Relaxed structures: Fm-3m ScB12(111) on Pm-3m YbHg(111)

1 cell of ScB12(111) on 1 of YbHg(111), with [1-10] along [10-1]; the film is strained by −1.7% and −1.7% in the plane and +0.3% along its normal. The learned potential PET-MAD placed the film on the substrate, for up to three pairs of terminations. DFT then relaxed up to 6 Å on each side of the interface, with the rest of the substrate held and the rest of the film rigid, and the same atoms of each slab alone.

The interface (36 B, 6 Hg, 3 Sc and 6 Yb atoms), relaxed in r2SCAN+rVV10:
51
Lattice="5.1437 0 0 -2.5719 4.4546 0 0 0 38.4" pbc="T T F"
Yb 5.14 0 6.709
Hg -0.003 2.969 7.893
Yb 2.571 1.483 8.999
Hg -0.001 0.001 9.992
Yb 0 2.968 11.172
Hg 2.572 1.485 12.298
Yb 0 0 13.348
Hg -0.003 2.97 14.396
Yb 2.565 1.488 15.408
Hg 5.108 0.019 16.589
Hg 2.559 1.49 18.317
Yb 0.003 2.964 18.352
B 1.469 0.142 20.051
B 3.183 3.109 20.054
B 0.675 1.576 20.415
B 1.543 3.081 20.41
B 3.158 0.025 20.46
B 4.126 1.706 20.463
B 1.818 0.843 21.66
B 2.743 2.452 21.661
B 3.52 0.933 21.838
Sc 0.084 2.916 22.547
B 1.012 0.415 23.11
B 2.714 3.363 23.112
B 4.407 0.421 23.164
B -0.749 1.423 24.583
B 0.992 1.43 24.578
B -1.574 2.867 24.58
B 1.831 2.865 24.579
B -0.707 4.377 24.575
B 0.957 4.369 24.576
B 0.125 0.931 26.03
B -1.568 3.874 26.028
B 1.824 3.869 26.026
Sc 2.698 1.405 26.72
B 0.126 1.882 27.407
B -0.745 3.399 27.403
B 0.999 3.398 27.4
B -0.744 1.377 28.849
B -1.617 2.882 28.836
B 1.866 2.883 28.836
B 0.997 4.394 28.848
B 0.993 1.377 28.851
B -0.749 4.393 28.853
B -0.732 2.401 30.294
B 0.984 2.402 30.296
B 0.128 3.885 30.306
Sc -2.45 4.374 30.808
B 2.706 0.497 31.56
B 1.905 1.875 31.555
B 3.498 1.878 31.562

The strained slab of Fm-3m ScB12(111) alone (36 B and 3 Sc atoms), relaxed in r2SCAN+rVV10:
39
Lattice="5.1437 0 0 -2.5719 4.4546 0 0 0 25.6" pbc="T T F"
B 3.118 3.057 7.045
B 1.468 0.012 7.076
B 0.504 1.473 7.339
B 4.006 1.616 7.332
B 0.495 4.367 7.449
B 1.496 2.861 7.593
B 1.691 1.055 8.632
B 2.804 2.453 8.675
B 3.476 0.857 8.807
Sc -0.004 2.915 9.567
B 0.933 0.527 10.104
B 2.75 3.406 10.126
B 4.331 0.398 10.164
B -0.799 1.456 11.587
B 0.942 1.463 11.583
B -1.624 2.9 11.585
B 1.781 2.898 11.584
B -0.758 4.41 11.579
B 0.907 4.402 11.581
B 0.075 0.964 13.035
B -1.618 3.907 13.032
B 1.774 3.902 13.031
Sc 2.648 1.438 13.725
B 0.076 1.915 14.412
B -0.795 3.432 14.408
B 0.949 3.431 14.405
B -1.667 2.915 15.841
B 1.816 2.916 15.841
B -0.794 1.41 15.854
B 0.942 1.41 15.856
B -0.799 4.426 15.858
B 0.946 4.427 15.853
B -0.782 2.434 17.299
B 0.934 2.435 17.301
B 0.078 3.917 17.31
Sc -2.5 4.407 17.813
B 2.656 0.53 18.565
B 1.855 1.908 18.56
B 3.448 1.911 18.567

The interface (36 B, 6 Hg, 3 Sc and 6 Yb atoms), relaxed in r2SCAN+rVV10:
51
Lattice="5.1437 0 0 -2.5719 4.4546 0 0 0 38.4" pbc="T T F"
Hg 0 2.971 6.903
Yb 2.572 1.486 7.839
Hg 5.141 0.001 8.95
Yb -0.002 2.97 10.095
Hg 2.569 1.488 11.09
Yb 0 0 12.275
Hg 0 2.97 13.325
Yb 2.575 1.482 14.489
Hg 2.573 4.445 15.28
Yb 0.009 2.972 16.58
Hg 2.585 1.587 17.737
Yb 0.011 0.135 18.276
B -0.878 2.157 19.645
B 0.899 2.154 19.649
B 1.722 0.699 20.083
B 3.441 0.697 20.09
B -1.565 3.607 20.243
B 1.589 3.61 20.246
B 1.642 2.077 21.321
B 3.537 2.084 21.323
B 2.585 3.47 21.599
Sc 0.007 4.008 22.272
B -0.846 1.595 22.794
B 0.887 1.589 22.79
B 0.017 0.074 22.875
B 1.752 1.076 24.272
B 3.416 1.069 24.273
B -0.862 2.578 24.28
B 0.879 2.584 24.276
B -1.686 4.021 24.278
B 1.719 4.019 24.277
B 0.891 0.573 25.725
B 4.283 0.569 25.724
B 0.012 2.086 25.727
Sc 2.585 2.559 26.418
B 1.715 0.099 27.101
B 3.458 0.097 27.097
B 0.014 3.037 27.105
B 3.456 1.093 28.546
B -0.857 2.532 28.547
B 0.88 2.531 28.549
B -1.729 4.037 28.534
B 1.754 4.037 28.533
B 1.711 1.092 28.55
B 2.588 0.584 30.003
B -0.845 3.556 29.992
B 0.871 3.556 29.994
Sc 0.009 1.074 30.505
B 2.594 1.651 31.258
B 1.793 3.029 31.253
B 3.385 3.033 31.26

The interface (36 B, 6 Hg, 3 Sc and 6 Yb atoms), relaxed in r2SCAN+rVV10:
51
Lattice="5.1437 0 0 -2.5719 4.4546 0 0 0 38.4" pbc="T T F"
Hg 0 2.971 6.943
Yb 2.572 1.486 7.879
Hg 5.141 0.001 8.989
Yb -0.002 2.97 10.135
Hg 2.569 1.488 11.129
Yb 0 0 12.315
Hg 0 2.97 13.365
Yb 2.57 1.493 14.428
Hg 0.017 0.028 15.463
Yb -0.071 2.972 16.782
Hg 2.447 1.475 17.548
Yb 0.035 0.059 18.584
B 0.777 2.31 19.509
B -0.381 3.614 19.482
B 1.058 3.759 20.212
Sc 3.04 1.76 20.556
B 0.676 1.302 20.942
B -1.132 4.162 20.957
B 2.207 4.4 21.177
B -0.367 1.661 22.34
B -1.195 3.138 22.387
B 1.394 1.766 22.507
B 2.239 3.195 22.546
B 2.235 0.196 22.552
B 3.894 0.219 22.631
B -1.916 3.722 23.922
B -0.28 0.811 23.95
B 1.439 0.82 23.977
Sc 0.61 3.272 24.638
B 2.308 1.281 25.33
B 4.058 1.285 25.333
B 3.176 2.798 25.328
B 2.317 0.276 26.777
B 4.056 0.282 26.78
B -0.22 1.788 26.781
B 1.443 1.781 26.784
B -1.094 3.293 26.776
B 2.307 3.292 26.779
B 3.169 0.788 28.195
B -1.09 2.296 28.242
B 2.318 2.314 28.245
Sc 0.606 0.3 28.81
B 0.598 4.25 29.529
B -0.309 2.784 29.679
B 1.531 2.807 29.677
B -0.386 4.315 30.923
B -0.284 1.408 31.005
B 1.426 1.419 30.972
B 1.549 4.312 30.95
B -1.129 2.844 31.316
B 2.292 2.83 31.328

The strained slab of Fm-3m ScB12(111) alone (36 B and 3 Sc atoms), relaxed in r2SCAN+rVV10:
39
Lattice="5.1437 0 0 -2.5719 4.4546 0 0 0 25.6" pbc="T T F"
B 0.444 2.368 7.048
B -0.202 3.817 7.014
B 1.381 3.668 7.057
Sc 3.157 1.794 7.675
B 0.482 1.301 8.289
B 2.322 4.198 8.283
B -1.114 4.34 8.277
B 2.33 0.326 9.728
B 3.995 0.33 9.702
B -0.318 1.846 9.744
B 1.427 1.803 9.724
B 2.259 3.246 9.746
B -1.15 3.285 9.72
B -0.294 0.835 11.181
B 1.464 0.794 11.182
B -2.024 3.753 11.185
Sc 0.572 3.277 11.877
B 2.27 1.286 12.57
B 4.02 1.29 12.572
B 3.139 2.803 12.567
B 2.279 0.281 14.017
B 4.018 0.287 14.02
B -0.258 1.793 14.021
B 1.405 1.786 14.023
B -1.132 3.298 14.015
B 2.269 3.297 14.019
B 3.131 0.793 15.435
B -1.128 2.301 15.482
B 2.28 2.319 15.484
Sc 0.568 0.304 16.05
B 0.56 4.255 16.768
B -0.347 2.789 16.918
B 1.493 2.811 16.916
B -0.321 1.413 18.244
B 1.388 1.424 18.211
B -0.424 4.32 18.162
B 1.511 4.317 18.189
B -1.167 2.849 18.555
B 2.254 2.835 18.568
